Relaxed structures from a DFT study of RuAl (Pm-3m); under a constant hydrostatic pressure of 8 GPa, in tension along [111]

They can include metastable forms, forms that only their symmetry keeps from distorting, and reference structures, such as a clean host or a free molecule. Many lattices were held, and may come from another functional.

The crystal (RuAl), relaxed in r2SCAN with its tensile strain held at 1% and its other strains free, under a hydrostatic pressure of 8 GPa:
{"group": "R-3m", "cell": {"a": 4.158, "c": 5.157}, "sites": [["Al", "3b", 0, 0, 0.5], ["Ru", "3a", 0, 0, 0]]}

The crystal (RuAl), relaxed in r2SCAN with its tensile strain held at 2.5% and its other strains free, under a hydrostatic pressure of 8 GPa:
{"group": "R-3m", "cell": {"a": 4.142, "c": 5.233}, "sites": [["Al", "3b", 0, 0, 0.5], ["Ru", "3a", 0, 0, 0]]}

The crystal (RuAl), relaxed in r2SCAN with its tensile strain held at 5% and its other strains free, under a hydrostatic pressure of 8 GPa:
{"group": "R-3m", "cell": {"a": 4.116, "c": 5.361}, "sites": [["Al", "3b", 0, 0, 0.5], ["Ru", "3a", 0, 0, 0]]}

The crystal (RuAl), relaxed in r2SCAN with its tensile strain held at 7.5% and its other strains free, under a hydrostatic pressure of 8 GPa:
{"group": "R-3m", "cell": {"a": 4.09, "c": 5.489}, "sites": [["Al", "3b", 0, 0, 0.5], ["Ru", "3a", 0, 0, 0]]}

The crystal (RuAl), relaxed in r2SCAN with its tensile strain held at 10% and its other strains free, under a hydrostatic pressure of 8 GPa:
{"group": "R-3m", "cell": {"a": 4.065, "c": 5.616}, "sites": [["Al", "3b", 0, 0, 0.5], ["Ru", "3a", 0, 0, 0]]}

The crystal (RuAl), relaxed in r2SCAN with its tensile strain held at 12.5% and its other strains free, under a hydrostatic pressure of 8 GPa:
{"group": "R-3m", "cell": {"a": 4.039, "c": 5.744}, "sites": [["Al", "3b", 0, 0, 0.5], ["Ru", "3a", 0, 0, 0]]}

The crystal (RuAl), relaxed in r2SCAN with its tensile strain held at 15% and its other strains free, under a hydrostatic pressure of 8 GPa:
{"group": "R-3m", "cell": {"a": 4.012, "c": 5.871}, "sites": [["Al", "3b", 0, 0, 0.5], ["Ru", "3a", 0, 0, 0]]}

The crystal (RuAl), relaxed in r2SCAN with its tensile strain held at 20% and its other strains free, under a hydrostatic pressure of 8 GPa:
{"group": "R-3m", "cell": {"a": 3.958, "c": 6.127}, "sites": [["Al", "3b", 0, 0, 0.5], ["Ru", "3a", 0, 0, 0]]}

The crystal (RuAl), relaxed in r2SCAN with its tensile strain held at 22.5% and its other strains free, under a hydrostatic pressure of 8 GPa:
{"group": "R-3m", "cell": {"a": 3.931, "c": 6.254}, "sites": [["Al", "3b", 0, 0, 0.5], ["Ru", "3a", 0, 0, 0]]}

The crystal (RuAl), relaxed in r2SCAN with its tensile strain held at 25% and its other strains free, under a hydrostatic pressure of 8 GPa:
{"group": "R-3m", "cell": {"a": 3.907, "c": 6.382}, "sites": [["Al", "3b", 0, 0, 0.5], ["Ru", "3a", 0, 0, 0]]}

The crystal (RuAl), relaxed in r2SCAN with its tensile strain held at 27.5% and its other strains free, under a hydrostatic pressure of 8 GPa:
{"group": "R-3m", "cell": {"a": 3.883, "c": 6.51}, "sites": [["Al", "3b", 0, 0, 0.5], ["Ru", "3a", 0, 0, 0]]}

The crystal (RuAl), relaxed in r2SCAN with its tensile strain held at 30% and its other strains free, under a hydrostatic pressure of 8 GPa:
{"group": "R-3m", "cell": {"a": 3.857, "c": 6.637}, "sites": [["Al", "3b", 0, 0, 0.5], ["Ru", "3a", 0, 0, 0]]}

The crystal (RuAl), relaxed in r2SCAN with its tensile strain held at 17.5% and its other strains free, under a hydrostatic pressure of 8 GPa:
{"group": "R-3m", "cell": {"a": 3.986, "c": 5.999}, "sites": [["Al", "3b", 0, 0, 0.5], ["Ru", "3a", 0, 0, 0]]}

The crystal (RuAl), relaxed in PBEsol with its tensile strain held at 1% and its other strains free, under a hydrostatic pressure of 8 GPa:
{"group": "R-3m", "cell": {"a": 4.152, "c": 5.149}, "sites": [["Al", "3b", 0, 0, 0.5], ["Ru", "3a", 0, 0, 0]]}

The crystal (RuAl), relaxed in PBEsol with its tensile strain held at 2.5% and its other strains free, under a hydrostatic pressure of 8 GPa:
{"group": "R-3m", "cell": {"a": 4.136, "c": 5.226}, "sites": [["Al", "3b", 0, 0, 0.5], ["Ru", "3a", 0, 0, 0]]}

The crystal (RuAl), relaxed in PBEsol with its tensile strain held at 5% and its other strains free, under a hydrostatic pressure of 8 GPa:
{"group": "R-3m", "cell": {"a": 4.111, "c": 5.353}, "sites": [["Al", "3b", 0, 0, 0.5], ["Ru", "3a", 0, 0, 0]]}

The crystal (RuAl), relaxed in PBEsol with its tensile strain held at 7.5% and its other strains free, under a hydrostatic pressure of 8 GPa:
{"group": "R-3m", "cell": {"a": 4.085, "c": 5.481}, "sites": [["Al", "3b", 0, 0, 0.5], ["Ru", "3a", 0, 0, 0]]}

The crystal (RuAl), relaxed in PBEsol with its tensile strain held at 10% and its other strains free, under a hydrostatic pressure of 8 GPa:
{"group": "R-3m", "cell": {"a": 4.06, "c": 5.608}, "sites": [["Al", "3b", 0, 0, 0.5], ["Ru", "3a", 0, 0, 0]]}

The crystal (RuAl), relaxed in PBEsol with its tensile strain held at 12.5% and its other strains free, under a hydrostatic pressure of 8 GPa:
{"group": "R-3m", "cell": {"a": 4.034, "c": 5.736}, "sites": [["Al", "3b", 0, 0, 0.5], ["Ru", "3a", 0, 0, 0]]}

The crystal (RuAl), relaxed in PBEsol with its tensile strain held at 15% and its other strains free, under a hydrostatic pressure of 8 GPa:
{"group": "R-3m", "cell": {"a": 4.009, "c": 5.863}, "sites": [["Al", "3b", 0, 0, 0.5], ["Ru", "3a", 0, 0, 0]]}

The crystal (RuAl), relaxed in PBEsol with its tensile strain held at 20% and its other strains free, under a hydrostatic pressure of 8 GPa:
{"group": "R-3m", "cell": {"a": 3.954, "c": 6.118}, "sites": [["Al", "3b", 0, 0, 0.5], ["Ru", "3a", 0, 0, 0]]}

The crystal (RuAl), relaxed in PBEsol with its tensile strain held at 22.5% and its other strains free, under a hydrostatic pressure of 8 GPa:
{"group": "R-3m", "cell": {"a": 3.927, "c": 6.245}, "sites": [["Al", "3b", 0, 0, 0.5], ["Ru", "3a", 0, 0, 0]]}

The crystal (RuAl), relaxed in PBEsol with its tensile strain held at 25% and its other strains free, under a hydrostatic pressure of 8 GPa:
{"group": "R-3m", "cell": {"a": 3.903, "c": 6.373}, "sites": [["Al", "3b", 0, 0, 0.5], ["Ru", "3a", 0, 0, 0]]}

The crystal (RuAl), relaxed in PBEsol with its tensile strain held at 27.5% and its other strains free, under a hydrostatic pressure of 8 GPa:
{"group": "R-3m", "cell": {"a": 3.88, "c": 6.5}, "sites": [["Al", "3b", 0, 0, 0.5], ["Ru", "3a", 0, 0, 0]]}

The crystal (RuAl), relaxed in PBEsol with its tensile strain held at 30% and its other strains free, under a hydrostatic pressure of 8 GPa:
{"group": "R-3m", "cell": {"a": 3.854, "c": 6.628}, "sites": [["Al", "3b", 0, 0, 0.5], ["Ru", "3a", 0, 0, 0]]}

The crystal (RuAl), relaxed in PBEsol with its tensile strain held at 17.5% and its other strains free, under a hydrostatic pressure of 8 GPa:
{"group": "R-3m", "cell": {"a": 3.982, "c": 5.991}, "sites": [["Al", "3b", 0, 0, 0.5], ["Ru", "3a", 0, 0, 0]]}

The crystal (RuAl), relaxed in RPBE with its tensile strain held at 1% and its other strains free, under a hydrostatic pressure of 8 GPa:
{"group": "R-3m", "cell": {"a": 4.207, "c": 5.217}, "sites": [["Al", "3b", 0, 0, 0.5], ["Ru", "3a", 0, 0, 0]]}

The crystal (RuAl), relaxed in RPBE with its tensile strain held at 2.5% and its other strains free, under a hydrostatic pressure of 8 GPa:
{"group": "R-3m", "cell": {"a": 4.191, "c": 5.295}, "sites": [["Al", "3b", 0, 0, 0.5], ["Ru", "3a", 0, 0, 0]]}

The crystal (RuAl), relaxed in RPBE with its tensile strain held at 5% and its other strains free, under a hydrostatic pressure of 8 GPa:
{"group": "R-3m", "cell": {"a": 4.165, "c": 5.424}, "sites": [["Al", "3b", 0, 0, 0.5], ["Ru", "3a", 0, 0, 0]]}

The crystal (RuAl), relaxed in RPBE with its tensile strain held at 7.5% and its other strains free, under a hydrostatic pressure of 8 GPa:
{"group": "R-3m", "cell": {"a": 4.14, "c": 5.553}, "sites": [["Al", "3b", 0, 0, 0.5], ["Ru", "3a", 0, 0, 0]]}

The crystal (RuAl), relaxed in RPBE with its tensile strain held at 10% and its other strains free, under a hydrostatic pressure of 8 GPa:
{"group": "R-3m", "cell": {"a": 4.114, "c": 5.682}, "sites": [["Al", "3b", 0, 0, 0.5], ["Ru", "3a", 0, 0, 0]]}

The crystal (RuAl), relaxed in RPBE with its tensile strain held at 12.5% and its other strains free, under a hydrostatic pressure of 8 GPa:
{"group": "R-3m", "cell": {"a": 4.087, "c": 5.811}, "sites": [["Al", "3b", 0, 0, 0.5], ["Ru", "3a", 0, 0, 0]]}

The crystal (RuAl), relaxed in RPBE with its tensile strain held at 15% and its other strains free, under a hydrostatic pressure of 8 GPa:
{"group": "R-3m", "cell": {"a": 4.062, "c": 5.941}, "sites": [["Al", "3b", 0, 0, 0.5], ["Ru", "3a", 0, 0, 0]]}

The crystal (RuAl), relaxed in RPBE with its tensile strain held at 20% and its other strains free, under a hydrostatic pressure of 8 GPa:
{"group": "R-3m", "cell": {"a": 4.006, "c": 6.199}, "sites": [["Al", "3b", 0, 0, 0.5], ["Ru", "3a", 0, 0, 0]]}

The crystal (RuAl), relaxed in RPBE with its tensile strain held at 22.5% and its other strains free, under a hydrostatic pressure of 8 GPa:
{"group": "R-3m", "cell": {"a": 3.98, "c": 6.328}, "sites": [["Al", "3b", 0, 0, 0.5], ["Ru", "3a", 0, 0, 0]]}

The crystal (RuAl), relaxed in RPBE with its tensile strain held at 25% and its other strains free, under a hydrostatic pressure of 8 GPa:
{"group": "R-3m", "cell": {"a": 3.957, "c": 6.457}, "sites": [["Al", "3b", 0, 0, 0.5], ["Ru", "3a", 0, 0, 0]]}

The crystal (RuAl), relaxed in RPBE with its tensile strain held at 27.5% and its other strains free, under a hydrostatic pressure of 8 GPa:
{"group": "R-3m", "cell": {"a": 3.933, "c": 6.586}, "sites": [["Al", "3b", 0, 0, 0.5], ["Ru", "3a", 0, 0, 0]]}

The crystal (RuAl), relaxed in RPBE with its tensile strain held at 30% and its other strains free, under a hydrostatic pressure of 8 GPa:
{"group": "R-3m", "cell": {"a": 3.908, "c": 6.715}, "sites": [["Al", "3b", 0, 0, 0.5], ["Ru", "3a", 0, 0, 0]]}

The crystal (RuAl), relaxed in RPBE with its tensile strain held at 17.5% and its other strains free, under a hydrostatic pressure of 8 GPa:
{"group": "R-3m", "cell": {"a": 4.034, "c": 6.07}, "sites": [["Al", "3b", 0, 0, 0.5], ["Ru", "3a", 0, 0, 0]]}

The crystal (RuAl), relaxed in RPBE with its tensile strain held at 32.5% and its other strains free, under a hydrostatic pressure of 8 GPa:
{"group": "R-3m", "cell": {"a": 3.881, "c": 6.845}, "sites": [["Al", "3b", 0, 0, 0.5], ["Ru", "3a", 0, 0, 0]]}
